Relaxed structures from a DFT study of Mg in place of Ga paired with Hf in place of Ga at the 180° domain wall on (10-10) in wurtzite GaN

They can include metastable forms and reference structures, such as a clean host or a free molecule. Learned potentials proposed many of the starting structures, and made any amorphous part.

The defect with the wall at one place (Ga106HfMgN108), relaxed in r2SCAN+rVV10:
216
Lattice="10.3488 0 0 0 9.5308 0 0.0003 1.5883 24.8542" pbc="T T T"
N 2.849 2.294 0.973
Ga 4.828 2.294 0.979
N 8.024 2.295 0.977
Ga 10.004 2.294 0.983
N 2.849 5.471 0.976
Ga 4.828 5.471 0.984
N 8.025 5.471 0.985
Ga 10.004 5.471 0.991
N 2.849 8.648 0.973
Ga 4.828 8.648 0.98
N 8.024 8.648 0.978
Ga 10.004 8.649 0.983
Ga 2.222 0.706 1.847
Ga 7.396 0.706 1.848
Ga 2.222 3.882 1.848
Ga 2.222 7.06 1.848
N 0.282 0.706 1.869
N 5.456 0.706 1.866
N 0.282 3.881 1.871
N 5.455 3.882 1.867
Ga 7.395 3.881 1.851
N 0.283 7.062 1.871
N 5.455 7.061 1.867
Ga 7.395 7.061 1.851
N 2.86 0.706 3.693
Ga 4.805 0.706 3.7
N 8.034 0.706 3.693
Ga 9.98 0.706 3.702
N 2.86 3.882 3.694
Ga 4.805 3.882 3.701
N 8.034 3.881 3.695
Ga 9.98 3.881 3.704
N 2.86 7.06 3.694
Ga 4.805 7.06 3.701
N 8.034 7.06 3.696
Ga 9.98 7.061 3.704
N 0.272 2.293 4.611
Ga 2.218 2.294 4.596
N 5.446 2.294 4.609
Ga 7.392 2.294 4.596
N 0.272 5.471 4.609
Ga 2.218 5.471 4.594
N 5.447 5.471 4.607
Ga 7.393 5.47 4.594
N 0.272 8.649 4.61
Ga 2.218 8.649 4.595
N 5.447 8.649 4.608
Ga 7.392 8.65 4.594
N 2.869 2.294 6.436
Ga 4.808 2.294 6.449
N 8.044 2.294 6.435
N 2.869 5.47 6.434
Ga 4.808 5.47 6.447
N 8.044 5.469 6.433
Ga 9.984 5.47 6.448
N 2.869 8.649 6.434
Ga 4.808 8.649 6.447
N 8.044 8.65 6.433
Ga 9.984 8.649 6.449
Ga 9.984 2.294 6.451
N 0.263 0.706 7.329
Ga 2.242 0.706 7.316
N 5.436 0.706 7.328
Ga 7.415 0.706 7.314
N 0.263 3.883 7.329
Ga 2.242 3.882 7.316
N 5.436 3.883 7.328
Ga 7.415 3.882 7.314
N 0.264 7.06 7.323
Ga 2.243 7.06 7.312
N 5.435 7.059 7.322
Ga 7.414 7.059 7.305
N 7.484 7.059 9.244
Ga 0.333 0.706 9.267
N 2.312 0.706 9.26
Ga 5.505 0.705 9.266
N 7.485 0.706 9.258
Ga 0.333 3.883 9.266
N 2.312 3.882 9.26
Ga 5.505 3.883 9.266
N 7.485 3.882 9.258
Ga 0.335 7.059 9.259
N 2.312 7.059 9.255
Ga 5.505 7.06 9.259
Ga 2.939 2.294 10.136
Ga 8.114 2.294 10.129
Ga 2.939 5.473 10.134
N 4.879 5.473 10.149
Ga 8.116 5.477 10.117
N 10.055 5.474 10.146
Ga 2.939 8.646 10.134
N 4.879 8.646 10.149
Ga 8.116 8.642 10.117
N 10.055 8.645 10.146
N 4.881 2.294 10.155
N 10.053 2.294 10.152
Ga 0.358 2.294 11.985
N 2.302 2.294 11.98
Ga 5.532 2.294 11.987
N 7.482 2.294 11.984
Ga 0.363 5.481 11.978
N 2.306 5.475 11.978
Ga 5.53 5.478 11.98
N 7.475 5.486 11.957
Ga 0.363 8.638 11.978
N 2.306 8.644 11.978
Ga 5.53 8.642 11.98
N 7.475 8.633 11.957
Ga 8.127 3.911 12.847
Ga 8.127 10.209 12.847
Ga 2.935 3.884 12.89
N 4.886 3.886 12.886
N 10.071 3.895 12.882
Ga 2.94 7.059 12.902
N 4.892 7.059 12.903
Ga 8.116 7.059 12.89
N 10.064 7.059 12.9
Ga 2.935 10.235 12.89
N 4.886 10.233 12.885
N 10.071 10.225 12.882
Ga 0.378 3.896 14.721
N 2.325 3.882 14.732
Ga 5.486 3.92 14.72
N 7.447 3.974 14.676
Ga 0.358 7.06 14.741
N 2.303 7.059 14.734
Ga 5.522 7.06 14.742
N 7.473 7.059 14.726
N 7.447 10.144 14.676
Ga 0.378 10.223 14.721
N 2.325 10.237 14.732
Ga 5.486 10.2 14.719
N 10.057 2.295 15.565
Ga 2.963 2.294 15.675
N 4.962 2.294 15.651
Hf 8.054 2.294 15.658
Ga 2.929 5.477 15.671
N 4.88 5.481 15.665
Ga 8.127 5.514 15.668
N 10.07 5.47 15.656
Ga 2.929 8.643 15.67
N 4.88 8.638 15.665
Ga 8.126 8.605 15.668
N 10.07 8.649 15.656
Mg 0.372 2.295 17.524
N 2.405 2.294 17.49
Ga 0.345 5.465 17.521
N 2.3 5.473 17.497
Ga 5.523 5.476 17.506
N 7.469 5.474 17.49
N 2.3 8.646 17.497
Ga 5.523 8.643 17.506
N 7.469 8.646 17.49
Ga 0.345 8.654 17.521
Ga 5.481 2.294 17.55
N 7.451 2.295 17.609
Ga 2.938 3.879 18.417
N 4.895 3.902 18.434
Ga 2.932 7.06 18.419
N 4.884 7.06 18.42
Ga 8.12 7.06 18.424
N 10.061 7.06 18.417
Ga 2.938 10.241 18.417
N 4.895 10.217 18.434
Ga 8.13 3.922 18.48
N 10.034 3.949 18.462
Ga 8.131 10.198 18.48
N 10.035 10.17 18.462
Ga 0.34 3.895 20.258
N 2.297 3.886 20.256
Ga 5.519 3.889 20.273
N 7.462 3.893 20.291
Ga 0.341 7.06 20.26
N 2.294 7.06 20.252
Ga 5.52 7.06 20.26
N 7.472 7.06 20.255
Ga 0.34 10.225 20.257
N 2.297 10.233 20.256
Ga 5.519 10.231 20.273
N 7.462 10.227 20.291
Ga 2.932 2.294 21.16
N 4.88 2.294 21.174
Ga 8.118 2.294 21.176
N 10.06 2.294 21.177
Ga 2.935 5.472 21.164
N 4.881 5.477 21.179
Ga 8.12 5.479 21.183
N 10.061 5.481 21.196
Ga 2.935 8.648 21.164
N 4.881 8.642 21.179
Ga 8.12 8.64 21.183
N 10.061 8.638 21.196
Ga 0.347 2.294 23.014
N 2.288 2.294 23.002
Ga 5.521 2.294 23.015
N 7.461 2.294 23.011
Ga 0.349 5.475 23.027
N 2.289 5.473 23.005
Ga 5.521 5.474 23.02
N 7.461 5.476 23.015
Ga 0.349 8.645 23.027
N 2.289 8.647 23.005
Ga 5.521 8.646 23.02
N 7.461 8.644 23.015
Ga 2.916 3.882 23.883
N 4.895 3.883 23.895
Ga 8.092 3.883 23.889
N 10.071 3.882 23.9
Ga 2.918 7.06 23.887
N 4.895 7.06 23.9
Ga 8.094 7.06 23.898
N 10.072 7.06 23.912
Ga 2.916 10.237 23.883
N 4.895 10.237 23.895
Ga 8.092 10.236 23.889
N 10.071 10.237 23.9

The defect with the wall at one place (Ga106HfMgN108), relaxed in r2SCAN+rVV10:
216
Lattice="10.3488 0 0 0 9.5308 0 0.0003 1.5883 24.8542" pbc="T T T"
N 8.034 2.294 0.945
N 2.861 2.294 0.962
Ga 4.836 2.294 0.969
Ga 10.015 2.294 0.956
N 2.86 5.471 0.967
Ga 4.838 5.471 0.974
N 8.035 5.471 0.962
Ga 10.015 5.47 0.968
N 2.86 8.648 0.966
Ga 4.838 8.647 0.973
N 8.035 8.648 0.961
Ga 10.015 8.649 0.968
N 0.293 0.71 1.844
Ga 2.233 0.707 1.839
Ga 7.405 0.712 1.82
N 0.293 3.878 1.844
Ga 2.233 3.881 1.839
Ga 7.405 3.876 1.821
Ga 2.232 7.059 1.842
Ga 7.408 7.06 1.834
N 5.466 0.707 1.857
N 5.466 3.881 1.858
N 0.291 7.059 1.853
N 5.468 7.059 1.862
N 2.87 0.709 3.684
Ga 4.811 0.711 3.691
N 8.044 0.721 3.659
Ga 9.991 0.716 3.676
N 2.87 3.879 3.684
Ga 4.811 3.877 3.691
N 8.044 3.867 3.659
Ga 9.991 3.872 3.676
N 2.87 7.059 3.687
Ga 4.812 7.059 3.694
N 8.041 7.059 3.688
Ga 9.993 7.059 3.688
N 0.28 2.294 4.603
Ga 2.231 2.294 4.605
N 5.458 2.294 4.609
Ga 7.406 2.294 4.595
Ga 7.403 5.443 4.553
N 0.285 5.457 4.568
Ga 2.231 5.467 4.594
N 5.455 5.468 4.607
N 0.285 8.662 4.568
Ga 2.231 8.651 4.594
N 5.455 8.651 4.607
Ga 7.403 8.676 4.553
N 2.869 2.294 6.439
Ga 4.812 2.294 6.446
N 8.047 2.294 6.43
Ga 10 2.294 6.446
Ga 4.781 5.447 6.434
N 8.072 5.38 6.384
Ga 10.046 5.446 6.414
N 2.849 5.466 6.438
N 2.849 8.653 6.438
Ga 4.781 8.672 6.434
N 8.072 8.739 6.383
Ga 10.046 8.673 6.413
N 0.251 7.059 7.273
N 0.285 0.715 7.366
Ga 2.23 0.713 7.374
N 5.456 0.705 7.364
Ga 7.404 0.748 7.372
Ga 7.404 3.841 7.372
N 0.285 3.873 7.366
Ga 2.231 3.875 7.374
N 5.456 3.883 7.364
Ga 2.193 7.059 7.359
N 5.399 7.059 7.362
Hf 7.451 7.059 7.36
N 2.878 0.712 9.197
Ga 4.815 0.71 9.211
N 8.038 0.704 9.2
Ga 10.002 0.7 9.222
N 2.878 3.875 9.197
Ga 4.815 3.878 9.211
N 8.038 3.884 9.2
Ga 10.002 3.888 9.222
N 2.835 7.059 9.202
Ga 4.777 7.059 9.239
Mg 10.053 7.059 9.244
N 7.984 7.059 9.28
N 0.277 2.294 10.121
Ga 2.222 2.294 10.121
N 5.462 2.294 10.124
Ga 7.41 2.294 10.131
Ga 2.215 5.451 10.137
N 5.442 5.466 10.129
Ga 2.215 8.667 10.137
N 5.442 8.653 10.129
N 0.309 5.39 10.177
Ga 7.396 5.452 10.166
N 0.309 8.729 10.177
Ga 7.396 8.666 10.166
N 2.869 2.294 11.955
Ga 4.817 2.294 11.963
N 8.049 2.294 11.961
Ga 10.005 2.294 11.965
N 2.877 5.469 11.969
Ga 4.817 5.468 11.974
N 8.046 5.461 11.982
Ga 10.007 5.456 11.966
N 2.877 8.649 11.969
Ga 4.817 8.651 11.974
N 8.046 8.658 11.982
Ga 10.007 8.663 11.966
N 0.282 3.871 12.904
Ga 2.223 3.881 12.872
N 5.458 3.878 12.881
Ga 7.404 3.875 12.883
N 0.28 7.059 12.882
Ga 2.224 7.059 12.868
N 5.462 7.059 12.878
Ga 7.408 7.059 12.876
N 0.282 10.248 12.904
Ga 2.223 10.237 12.872
N 5.458 10.241 12.881
Ga 7.404 10.244 12.883
N 2.88 3.88 14.71
Ga 4.818 3.881 14.723
N 8.053 3.879 14.717
Ga 9.995 3.878 14.733
N 2.879 7.059 14.707
Ga 4.819 7.059 14.72
N 8.055 7.059 14.712
Ga 9.996 7.059 14.72
N 2.88 10.238 14.709
Ga 4.818 10.238 14.723
N 8.053 10.239 14.717
Ga 9.995 10.241 14.732
N 0.271 2.294 15.617
Ga 2.249 2.294 15.594
N 5.446 2.294 15.604
Ga 7.424 2.294 15.599
N 0.271 5.471 15.605
Ga 2.25 5.471 15.589
N 5.447 5.471 15.599
Ga 7.426 5.471 15.592
N 0.271 8.647 15.604
Ga 2.25 8.648 15.589
N 5.446 8.648 15.599
Ga 7.426 8.648 15.591
Ga 0.341 2.294 17.549
N 2.32 2.294 17.538
Ga 5.511 2.294 17.543
N 7.49 2.294 17.539
Ga 0.339 5.471 17.541
N 2.319 5.471 17.534
Ga 5.513 5.471 17.54
N 7.492 5.471 17.534
Ga 0.339 8.647 17.541
N 2.319 8.648 17.533
Ga 5.513 8.648 17.539
N 7.492 8.648 17.533
Ga 2.947 3.883 18.408
N 4.886 3.883 18.427
Ga 8.121 3.883 18.408
N 10.06 3.884 18.429
Ga 2.946 7.059 18.406
N 4.886 7.059 18.425
Ga 8.121 7.059 18.406
N 10.06 7.059 18.427
Ga 2.947 10.235 18.408
N 4.886 10.235 18.427
Ga 8.121 10.235 18.408
N 10.06 10.234 18.429
Ga 0.363 3.883 20.262
N 2.309 3.883 20.254
Ga 5.537 3.883 20.261
N 7.483 3.883 20.253
Ga 0.363 7.06 20.26
N 2.309 7.06 20.252
Ga 5.537 7.06 20.26
N 7.483 7.06 20.251
Ga 0.363 10.235 20.261
N 2.309 10.235 20.254
Ga 5.537 10.235 20.261
N 7.483 10.235 20.252
Ga 2.95 2.293 21.154
N 4.896 2.293 21.168
Ga 8.125 2.293 21.152
N 10.071 2.293 21.166
Ga 2.951 5.472 21.155
N 4.896 5.471 21.168
Ga 8.125 5.472 21.152
N 10.071 5.472 21.166
Ga 2.95 8.647 21.156
N 4.896 8.647 21.169
Ga 8.125 8.647 21.154
N 10.071 8.647 21.169
Ga 0.362 2.292 23.004
N 2.301 2.293 22.994
Ga 5.534 2.293 23.008
N 7.474 2.291 22.99
Ga 0.362 5.473 23.005
N 2.301 5.472 22.995
Ga 5.534 5.472 23.008
N 7.474 5.473 22.99
Ga 0.361 8.647 23.008
N 2.3 8.648 22.996
Ga 5.534 8.647 23.009
N 7.474 8.648 22.993
Ga 2.927 3.882 23.873
N 4.907 3.882 23.886
Ga 8.103 3.882 23.861
N 10.082 3.882 23.875
Ga 2.928 7.059 23.877
N 4.908 7.059 23.889
Ga 8.103 7.06 23.872
N 10.081 7.059 23.885
Ga 2.928 10.236 23.877
N 4.907 10.236 23.889
Ga 8.103 10.236 23.871
N 10.082 10.236 23.884

The defect with the wall at one place (Ga106HfMgN108), relaxed in r2SCAN+rVV10:
216
Lattice="10.3488 0 0 0 9.5308 0 0.0003 1.5883 24.8542" pbc="T T T"
N 2.852 2.294 0.962
Ga 4.83 2.294 0.967
N 8.026 2.293 0.962
Ga 10.006 2.294 0.97
N 2.852 5.473 0.962
Ga 4.83 5.473 0.967
N 8.027 5.474 0.962
Ga 10.006 5.473 0.97
N 2.852 8.649 0.964
Ga 4.831 8.649 0.969
N 8.027 8.649 0.964
Ga 10.006 8.648 0.972
Ga 2.223 0.707 1.837
Ga 7.398 0.706 1.835
Ga 2.224 3.883 1.833
Ga 7.398 3.883 1.827
Ga 2.224 7.06 1.837
Ga 7.398 7.061 1.836
N 0.284 0.706 1.858
N 5.458 0.707 1.855
N 0.285 3.883 1.852
N 5.458 3.883 1.85
N 0.284 7.06 1.858
N 5.458 7.06 1.855
N 2.861 0.706 3.683
Ga 4.806 0.707 3.688
N 8.036 0.707 3.682
Ga 9.983 0.707 3.693
N 2.861 3.883 3.679
Ga 4.805 3.883 3.683
N 8.038 3.883 3.669
Ga 9.984 3.883 3.686
N 2.861 7.06 3.683
Ga 4.806 7.059 3.688
N 8.036 7.06 3.682
Ga 9.983 7.06 3.694
N 0.274 2.297 4.596
Ga 2.219 2.297 4.584
N 5.449 2.297 4.593
Ga 7.396 2.302 4.572
N 0.274 5.469 4.596
Ga 2.219 5.47 4.584
N 5.449 5.469 4.593
Ga 7.395 5.465 4.572
N 0.269 8.649 4.604
Ga 2.215 8.649 4.584
N 5.451 8.649 4.594
Ga 7.398 8.649 4.582
N 2.869 2.301 6.422
Ga 4.803 2.307 6.43
N 8.048 2.307 6.408
Ga 9.992 2.298 6.44
N 2.869 5.465 6.422
Ga 4.803 5.46 6.431
N 8.048 5.46 6.408
Ga 9.992 5.468 6.441
N 2.867 8.649 6.42
Ga 4.798 8.649 6.426
N 8.041 8.649 6.436
Ga 9.992 8.649 6.454
N 0.277 0.714 7.314
Ga 2.255 0.709 7.308
N 5.421 0.708 7.304
Ga 7.39 0.732 7.261
N 0.261 3.883 7.329
Ga 2.24 3.883 7.318
N 5.442 3.883 7.325
Ga 7.42 3.883 7.311
Ga 7.389 7.034 7.261
N 0.277 7.052 7.314
Ga 2.255 7.058 7.308
N 5.421 7.058 7.304
N 2.347 0.706 9.25
Ga 5.456 0.74 9.239
N 7.457 0.799 9.202
Ga 5.456 7.027 9.239
N 7.457 6.968 9.202
N 2.347 7.061 9.25
Ga 0.369 0.722 9.258
Ga 0.34 3.883 9.278
N 2.313 3.883 9.258
Ga 5.503 3.883 9.271
N 7.483 3.883 9.253
Ga 0.369 7.045 9.258
N 4.95 8.649 10.149
Hf 8.061 8.649 10.146
N 10.064 8.649 10.065
Ga 2.93 2.301 10.158
N 4.873 2.304 10.163
Ga 8.127 2.336 10.159
N 10.063 2.293 10.162
Ga 8.127 5.43 10.158
Ga 2.93 5.466 10.158
N 4.873 5.463 10.163
N 10.063 5.474 10.162
Ga 2.964 8.649 10.164
Ga 0.351 2.289 12.028
N 2.302 2.297 11.993
Ga 5.529 2.299 12.008
N 7.472 2.297 11.988
Ga 0.351 5.477 12.028
N 2.302 5.47 11.993
Ga 5.529 5.468 12.008
N 7.471 5.469 11.988
Mg 0.379 8.649 12.03
N 2.408 8.649 11.985
Ga 5.487 8.649 12.049
N 7.454 8.649 12.103
Ga 2.931 3.883 12.914
N 4.885 3.883 12.915
Ga 8.118 3.883 12.921
N 10.061 3.883 12.915
N 4.896 7.041 12.929
Ga 2.937 7.065 12.912
Ga 2.937 10.232 12.912
N 4.896 10.256 12.929
Ga 8.129 7.022 12.976
N 10.035 6.994 12.96
Ga 8.129 10.276 12.976
N 10.035 10.303 12.96
N 2.295 3.883 14.748
Ga 0.343 3.883 14.756
Ga 5.522 3.883 14.755
N 7.472 3.883 14.752
Ga 0.342 7.049 14.753
N 2.298 7.057 14.752
Ga 5.521 7.055 14.767
N 7.463 7.051 14.788
Ga 0.342 10.248 14.754
N 2.298 10.24 14.752
Ga 5.521 10.243 14.767
N 7.463 10.247 14.788
Ga 2.93 2.295 15.667
N 4.88 2.301 15.674
Ga 8.116 2.303 15.687
N 10.06 2.305 15.692
Ga 2.93 5.471 15.667
N 4.88 5.466 15.674
Ga 8.116 5.464 15.687
N 10.06 5.462 15.692
Ga 2.928 8.649 15.663
N 4.879 8.649 15.669
Ga 8.113 8.649 15.679
N 10.059 8.649 15.673
Ga 0.349 2.299 17.513
N 2.298 2.296 17.505
Ga 5.521 2.297 17.506
N 7.469 2.299 17.515
Ga 0.349 5.468 17.513
N 2.298 5.47 17.506
Ga 5.521 5.469 17.506
N 7.469 5.467 17.516
Ga 0.347 8.649 17.502
N 2.296 8.649 17.502
Ga 5.521 8.649 17.502
N 7.47 8.649 17.512
Ga 2.936 3.883 18.418
N 4.884 3.883 18.424
Ga 8.112 3.883 18.428
N 10.059 3.883 18.434
Ga 2.935 7.061 18.414
N 4.884 7.06 18.419
Ga 8.111 7.06 18.42
N 10.059 7.061 18.423
Ga 2.935 10.237 18.414
N 4.884 10.237 18.418
Ga 8.111 10.238 18.419
N 10.059 10.237 18.423
Ga 0.349 3.883 20.261
N 2.298 3.883 20.255
Ga 5.522 3.883 20.255
N 7.471 3.883 20.261
Ga 0.348 7.061 20.254
N 2.298 7.06 20.251
Ga 5.522 7.06 20.251
N 7.471 7.06 20.255
Ga 0.348 10.236 20.253
N 2.298 10.237 20.251
Ga 5.522 10.237 20.251
N 7.472 10.237 20.255
Ga 2.942 2.294 21.156
N 4.886 2.294 21.167
Ga 8.116 2.294 21.16
N 10.061 2.293 21.171
Ga 2.942 5.473 21.156
N 4.886 5.473 21.168
Ga 8.116 5.473 21.16
N 10.061 5.473 21.172
Ga 2.941 8.649 21.155
N 4.886 8.649 21.166
Ga 8.116 8.649 21.157
N 10.061 8.649 21.169
Ga 0.351 2.294 23.009
N 2.291 2.294 22.994
Ga 5.525 2.294 23.006
N 7.464 2.294 22.996
Ga 0.351 5.473 23.009
N 2.291 5.472 22.994
Ga 5.525 5.472 23.006
N 7.465 5.472 22.997
Ga 0.351 8.649 23.007
N 2.291 8.649 22.993
Ga 5.525 8.649 23.005
N 7.465 8.649 22.995
Ga 2.919 3.883 23.873
N 4.898 3.883 23.884
Ga 8.095 3.882 23.874
N 10.073 3.883 23.887
Ga 2.919 7.061 23.873
N 4.898 7.061 23.884
Ga 8.095 7.061 23.874
N 10.073 7.061 23.887
Ga 2.919 10.237 23.874
N 4.898 10.237 23.886
Ga 8.094 10.237 23.876
N 10.073 10.236 23.889

The defect with the wall at one place (Ga106HfMgN108), relaxed in r2SCAN+rVV10:
216
Lattice="10.3488 0 0 0 9.5308 0 0.0003 1.5883 24.8542" pbc="T T T"
N 2.852 2.294 0.963
Ga 4.83 2.294 0.97
N 8.026 2.292 0.96
Ga 10.006 2.293 0.966
N 2.852 5.472 0.963
Ga 4.83 5.473 0.97
N 8.026 5.474 0.96
Ga 10.006 5.473 0.966
N 2.852 8.648 0.964
Ga 4.83 8.648 0.971
N 8.027 8.648 0.963
Ga 10.006 8.648 0.969
Ga 2.224 0.706 1.838
Ga 7.398 0.705 1.835
N 0.286 3.883 1.845
Ga 2.225 3.883 1.835
Ga 7.397 3.883 1.826
Ga 2.224 7.06 1.839
Ga 7.398 7.061 1.835
N 0.284 0.706 1.853
N 5.458 0.706 1.858
N 5.457 3.883 1.854
N 0.285 7.06 1.854
N 5.458 7.06 1.858
N 2.86 0.706 3.684
Ga 4.805 0.706 3.69
N 8.035 0.705 3.68
Ga 9.981 0.707 3.685
N 2.861 3.883 3.68
Ga 4.803 3.883 3.687
N 8.036 3.883 3.665
Ga 9.981 3.883 3.674
N 2.86 7.06 3.684
Ga 4.804 7.06 3.691
N 8.035 7.06 3.68
Ga 9.981 7.059 3.685
N 0.275 2.299 4.584
Ga 2.224 2.296 4.591
N 5.447 2.295 4.599
Ga 7.395 2.301 4.573
N 0.275 5.466 4.584
Ga 2.224 5.47 4.591
N 5.447 5.471 4.599
Ga 7.395 5.465 4.573
N 0.272 8.648 4.593
Ga 2.222 8.648 4.592
N 5.45 8.648 4.602
Ga 7.399 8.648 4.587
N 2.861 2.298 6.43
Ga 4.806 2.3 6.433
N 8.035 2.308 6.404
Ga 9.986 2.305 6.414
N 2.861 5.468 6.43
Ga 4.806 5.465 6.433
N 8.035 5.457 6.404
Ga 9.986 5.46 6.414
N 2.862 8.648 6.429
Ga 4.806 8.648 6.434
N 8.032 8.648 6.436
Ga 9.989 8.648 6.427
N 0.28 0.719 7.31
Ga 2.225 0.707 7.336
Ga 7.381 0.733 7.294
N 0.268 3.883 7.347
Ga 2.215 3.883 7.345
Ga 7.394 3.883 7.334
N 0.28 7.047 7.31
Ga 7.382 7.033 7.294
Ga 2.225 7.059 7.336
N 5.439 0.708 7.354
N 5.449 3.883 7.355
N 5.439 7.058 7.354
N 8.061 0.812 9.119
N 8.061 6.954 9.119
N 2.852 0.695 9.183
Ga 4.789 0.715 9.197
Ga 10.03 0.746 9.15
N 2.868 3.883 9.178
Ga 4.801 3.883 9.197
N 8.049 3.883 9.17
Ga 9.994 3.883 9.2
Ga 10.03 7.02 9.15
N 2.852 7.071 9.183
Ga 4.789 7.051 9.198
N 0.15 8.648 10.014
N 0.272 2.302 10.083
Ga 2.247 2.297 10.084
N 5.428 2.295 10.085
Ga 7.405 2.34 10.081
Ga 7.406 5.426 10.081
N 0.273 5.463 10.083
Ga 2.247 5.468 10.083
N 5.428 5.471 10.085
Ga 2.171 8.648 10.094
N 5.487 8.648 10.08
Hf 7.562 8.649 10.122
Ga 0.333 2.29 12.048
N 2.32 2.297 12.016
Ga 5.496 2.298 12.04
N 7.47 2.296 12.018
Ga 0.333 5.476 12.048
N 2.32 5.469 12.016
Ga 5.496 5.467 12.04
N 7.47 5.47 12.018
N 2.377 8.648 11.984
Mg 0.294 8.648 12.059
Ga 5.483 8.648 12.068
N 7.51 8.649 12.149
Ga 2.931 3.883 12.908
N 4.874 3.883 12.925
Ga 8.121 3.883 12.908
N 10.055 3.883 12.915
Ga 2.925 7.073 12.89
N 4.886 7.053 12.926
Ga 2.925 10.223 12.89
N 4.886 10.243 12.926
Ga 8.136 7.008 12.986
N 10.03 6.979 12.979
Ga 8.136 10.289 12.986
N 10.03 10.317 12.979
N 2.294 3.883 14.748
N 2.304 7.058 14.746
N 2.304 10.238 14.746
Ga 0.345 3.883 14.761
Ga 5.53 3.883 14.763
N 7.477 3.883 14.751
Ga 0.351 7.046 14.764
N 7.46 7.048 14.796
Ga 5.522 7.056 14.774
Ga 5.522 10.241 14.774
N 7.46 10.249 14.797
Ga 0.351 10.251 14.764
Ga 2.93 2.295 15.663
N 4.881 2.3 15.673
Ga 8.117 2.304 15.69
N 10.062 2.306 15.697
Ga 2.93 5.471 15.663
N 4.881 5.466 15.673
Ga 8.117 5.461 15.69
N 10.062 5.46 15.697
Ga 2.928 8.648 15.661
N 4.88 8.648 15.671
Ga 8.114 8.648 15.681
N 10.061 8.648 15.675
Ga 0.352 2.299 17.517
N 2.3 2.295 17.504
Ga 5.523 2.296 17.507
N 7.47 2.3 17.519
Ga 0.352 5.466 17.517
N 2.3 5.47 17.504
Ga 5.522 5.469 17.507
N 7.47 5.466 17.519
Ga 0.349 8.648 17.504
N 2.298 8.648 17.502
Ga 5.524 8.648 17.505
N 7.472 8.648 17.514
Ga 2.938 3.883 18.417
N 4.885 3.883 18.424
Ga 8.114 3.883 18.431
N 10.061 3.883 18.438
Ga 2.937 7.06 18.413
N 4.886 7.06 18.419
Ga 8.113 7.059 18.421
N 10.061 7.06 18.424
Ga 2.937 10.236 18.413
N 4.886 10.237 18.419
Ga 8.113 10.237 18.421
N 10.061 10.236 18.424
Ga 0.351 3.883 20.263
N 2.3 3.883 20.254
Ga 5.523 3.883 20.256
N 7.472 3.883 20.263
Ga 0.35 7.06 20.255
N 2.299 7.06 20.251
Ga 5.524 7.06 20.253
N 7.473 7.059 20.256
Ga 0.35 10.236 20.254
N 2.299 10.237 20.251
Ga 5.524 10.237 20.252
N 7.473 10.237 20.256
Ga 2.943 2.293 21.157
N 4.888 2.293 21.168
Ga 8.117 2.293 21.16
N 10.062 2.292 21.172
Ga 2.943 5.472 21.157
N 4.888 5.472 21.168
Ga 8.117 5.472 21.161
N 10.062 5.473 21.172
Ga 2.943 8.648 21.155
N 4.888 8.648 21.167
Ga 8.117 8.649 21.157
N 10.062 8.649 21.169
Ga 0.352 2.293 23.008
N 2.292 2.294 22.995
Ga 5.525 2.293 23.007
N 7.465 2.293 22.996
Ga 0.352 5.472 23.008
N 2.292 5.472 22.995
Ga 5.525 5.472 23.007
N 7.465 5.472 22.997
Ga 0.352 8.649 23.006
N 2.292 8.649 22.994
Ga 5.525 8.648 23.006
N 7.465 8.649 22.994
Ga 2.92 3.882 23.874
N 4.899 3.882 23.886
Ga 8.094 3.882 23.873
N 10.073 3.882 23.884
Ga 2.92 7.06 23.875
N 4.899 7.06 23.887
Ga 8.094 7.061 23.873
N 10.073 7.061 23.884
Ga 2.92 10.236 23.875
N 4.899 10.236 23.887
Ga 8.094 10.236 23.875
N 10.073 10.236 23.887
